Relaxed crystal structures

Na2BeF4 (Pnma), relaxed in r2SCAN:
{"group": "Pnma", "cell": {"a": 10.854, "b": 6.508, "c": 4.861}, "sites": [["Na", "4a", 0, 0, 0], ["Na", "4c", 0.2213, 0.25, 0.4877], ["Be", "4c", 0.404, 0.25, 0.926], ["F", "4c", 0.0378, 0.25, 0.6959], ["F", "4c", 0.4062, 0.25, 0.2429], ["F", "8d", 0.1611, 0.5576, 0.3024]]}

PbAlO(BO3) (Pnma), relaxed in r2SCAN:
{"group": "Pnma", "cell": {"a": 7.021, "b": 5.746, "c": 8.045}, "sites": [["Al", "4a", 0, 0, 0], ["Pb", "4c", -0.0683, 0.25, 0.638], ["B", "4c", 0.229, 0.25, 0.2571], ["O", "4c", 0.098, 0.25, 0.8889], ["O", "4c", 0.8358, 0.25, 0.0994], ["O", "8d", 0.173, 0.0436, 0.1842]]}

BaPdPtO4 (Pnma), relaxed in r2SCAN:
{"group": "Pnma", "cell": {"a": 11.406, "b": 6.121, "c": 6.232}, "sites": [["Pd", "4a", 0, 0, 0], ["Pt", "4c", -0.0036, 0.25, 0.491], ["Ba", "4c", 0.2669, 0.25, 0.6705], ["O", "4c", 0.046, 0.25, 0.8037], ["O", "4c", 0.9405, 0.25, 0.183], ["O", "8d", 0.1138, 0.0023, 0.4471]]}

BaPt2O4 (Pnma), relaxed in r2SCAN:
{"group": "Pnma", "cell": {"a": 11.367, "b": 6.172, "c": 6.323}, "sites": [["Pt", "4a", 0, 0, 0], ["Pt", "4c", -0.003, 0.25, 0.4908], ["Ba", "4c", 0.2646, 0.25, 0.6903], ["O", "4c", 0.0391, 0.25, 0.8058], ["O", "4c", 0.9472, 0.25, 0.1829], ["O", "8d", 0.1149, 0.0021, 0.4617]]}

KPtAuO4 (Pnma), relaxed in r2SCAN:
{"group": "Pnma", "cell": {"a": 12.09, "b": 6.158, "c": 6.03}, "sites": [["Au", "4a", 0, 0, 0], ["Pt", "4c", -0.0019, 0.25, 0.4965], ["K", "4c", 0.26, 0.25, 0.659], ["O", "4c", 0.0526, 0.25, 0.8086], ["O", "4c", 0.942, 0.25, 0.1864], ["O", "8d", 0.103, 0.0014, 0.4277]]}

PbPt2O4 (Pnma), relaxed in r2SCAN:
{"group": "Pnma", "cell": {"a": 10.829, "b": 6.085, "c": 6.301}, "sites": [["Pt", "4a", 0, 0, 0], ["Pt", "4c", -0.0029, 0.25, 0.4893], ["Pb", "4c", 0.2661, 0.25, 0.6748], ["O", "4c", 0.0504, 0.25, 0.8054], ["O", "4c", 0.9446, 0.25, 0.1852], ["O", "8d", 0.1228, 0.0022, 0.4603]]}

RaPt2O4 (Pnma), relaxed in r2SCAN:
{"group": "Pnma", "cell": {"a": 11.727, "b": 6.191, "c": 6.343}, "sites": [["Pt", "4a", 0, 0, 0], ["Pt", "4c", -0.0027, 0.25, 0.492], ["Ra", "4c", 0.2642, 0.25, 0.6897], ["O", "4c", 0.0377, 0.25, 0.8064], ["O", "4c", 0.95, 0.25, 0.1837], ["O", "8d", 0.1109, 0.0021, 0.4624]]}

AlSnO(BO3) (Pnma), relaxed in r2SCAN:
{"group": "Pnma", "cell": {"a": 7.225, "b": 5.689, "c": 7.747}, "sites": [["Al", "4a", 0, 0, 0], ["Sn", "4c", -0.0933, 0.25, 0.6382], ["B", "4c", 0.2257, 0.25, 0.2646], ["O", "4c", 0.0991, 0.25, 0.8809], ["O", "4c", 0.8428, 0.25, 0.0966], ["O", "8d", 0.1638, 0.0419, 0.1928]]}

RaPt2O4 (I41/a), relaxed in r2SCAN:
{"group": "I4_1/a", "origin": 2, "cell": {"a": 6.532, "c": 10.262}, "sites": [["Ra", "4b", 0, 0.25, 0.625], ["Pt", "8c", 0, 0, 0], ["O", "16f", 0.1557, -0.0004, 0.1651]]}

RaPt2O4 (P-1), relaxed in r2SCAN:
{"group": "P-1", "cell": {"a": 6.197, "b": 7, "c": 6.213, "alpha": 95.33, "beta": 111.88, "gamma": 116.89}, "sites": [["Pt", "1a", 0, 0, 0], ["Pt", "1b", 0, 0, 0.5], ["Pt", "1d", 0.5, 0, 0], ["Pt", "1e", 0.5, 0.5, 0], ["Ra", "2i", 0.7379, 0.3641, 0.6292], ["O", "2i", 0.1308, 0.7895, 0.971], ["O", "2i", 0.4026, 0.2226, 0.1084], ["O", "2i", 0.6632, 1.0062, 0.3465], ["O", "2i", 0.2204, 0.3337, 0.651]]}

BaPt2O4 (P-1), relaxed in r2SCAN:
{"group": "P-1", "cell": {"a": 6.198, "b": 6.904, "c": 5.904, "alpha": 95.88, "beta": 110.37, "gamma": 116.59}, "sites": [["Pt", "1a", 0, 0, 0], ["Pt", "1b", 0, 0, 0.5], ["Pt", "1d", 0.5, 0, 0], ["Pt", "1e", 0.5, 0.5, 0], ["Ba", "2i", 0.744, 0.3644, 0.6304], ["O", "2i", 0.131, 0.7827, 0.9677], ["O", "2i", 0.3982, 0.2219, 0.1182], ["O", "2i", 0.6588, 0.9956, 0.3554], ["O", "2i", 0.2056, 0.3366, 0.649]]}

BaPtSnO4 (Pnma), relaxed in r2SCAN:
{"group": "Pnma", "cell": {"a": 11.355, "b": 6.134, "c": 6.659}, "sites": [["Pt", "4a", 0, 0, 0], ["Sn", "4c", -0.0064, 0.25, 0.4702], ["Ba", "4c", 0.2606, 0.25, 0.7052], ["O", "4c", 0.0196, 0.25, 0.8015], ["O", "4c", 0.9409, 0.25, 0.172], ["O", "8d", 0.1195, 0.0061, 0.4702]]}

RaPdPtO4 (Pnma), relaxed in r2SCAN:
{"group": "Pnma", "cell": {"a": 11.758, "b": 6.14, "c": 6.259}, "sites": [["Pd", "4a", 0, 0, 0], ["Pt", "4c", -0.0032, 0.25, 0.4922], ["Ra", "4c", 0.2665, 0.25, 0.6699], ["O", "4c", 0.0443, 0.25, 0.8044], ["O", "4c", 0.9437, 0.25, 0.1843], ["O", "8d", 0.11, 0.0023, 0.4481]]}

KPtSbO4 (Pnma), relaxed in r2SCAN:
{"group": "Pnma", "cell": {"a": 12.07, "b": 6.079, "c": 6.37}, "sites": [["Pt", "4a", 0, 0, 0], ["Sb", "4c", -0.0026, 0.25, 0.4912], ["K", "4c", 0.2623, 0.25, 0.6859], ["O", "4c", 0.0366, 0.25, 0.8022], ["O", "4c", 0.9529, 0.25, 0.1881], ["O", "8d", 0.1069, 0.0026, 0.4614]]}
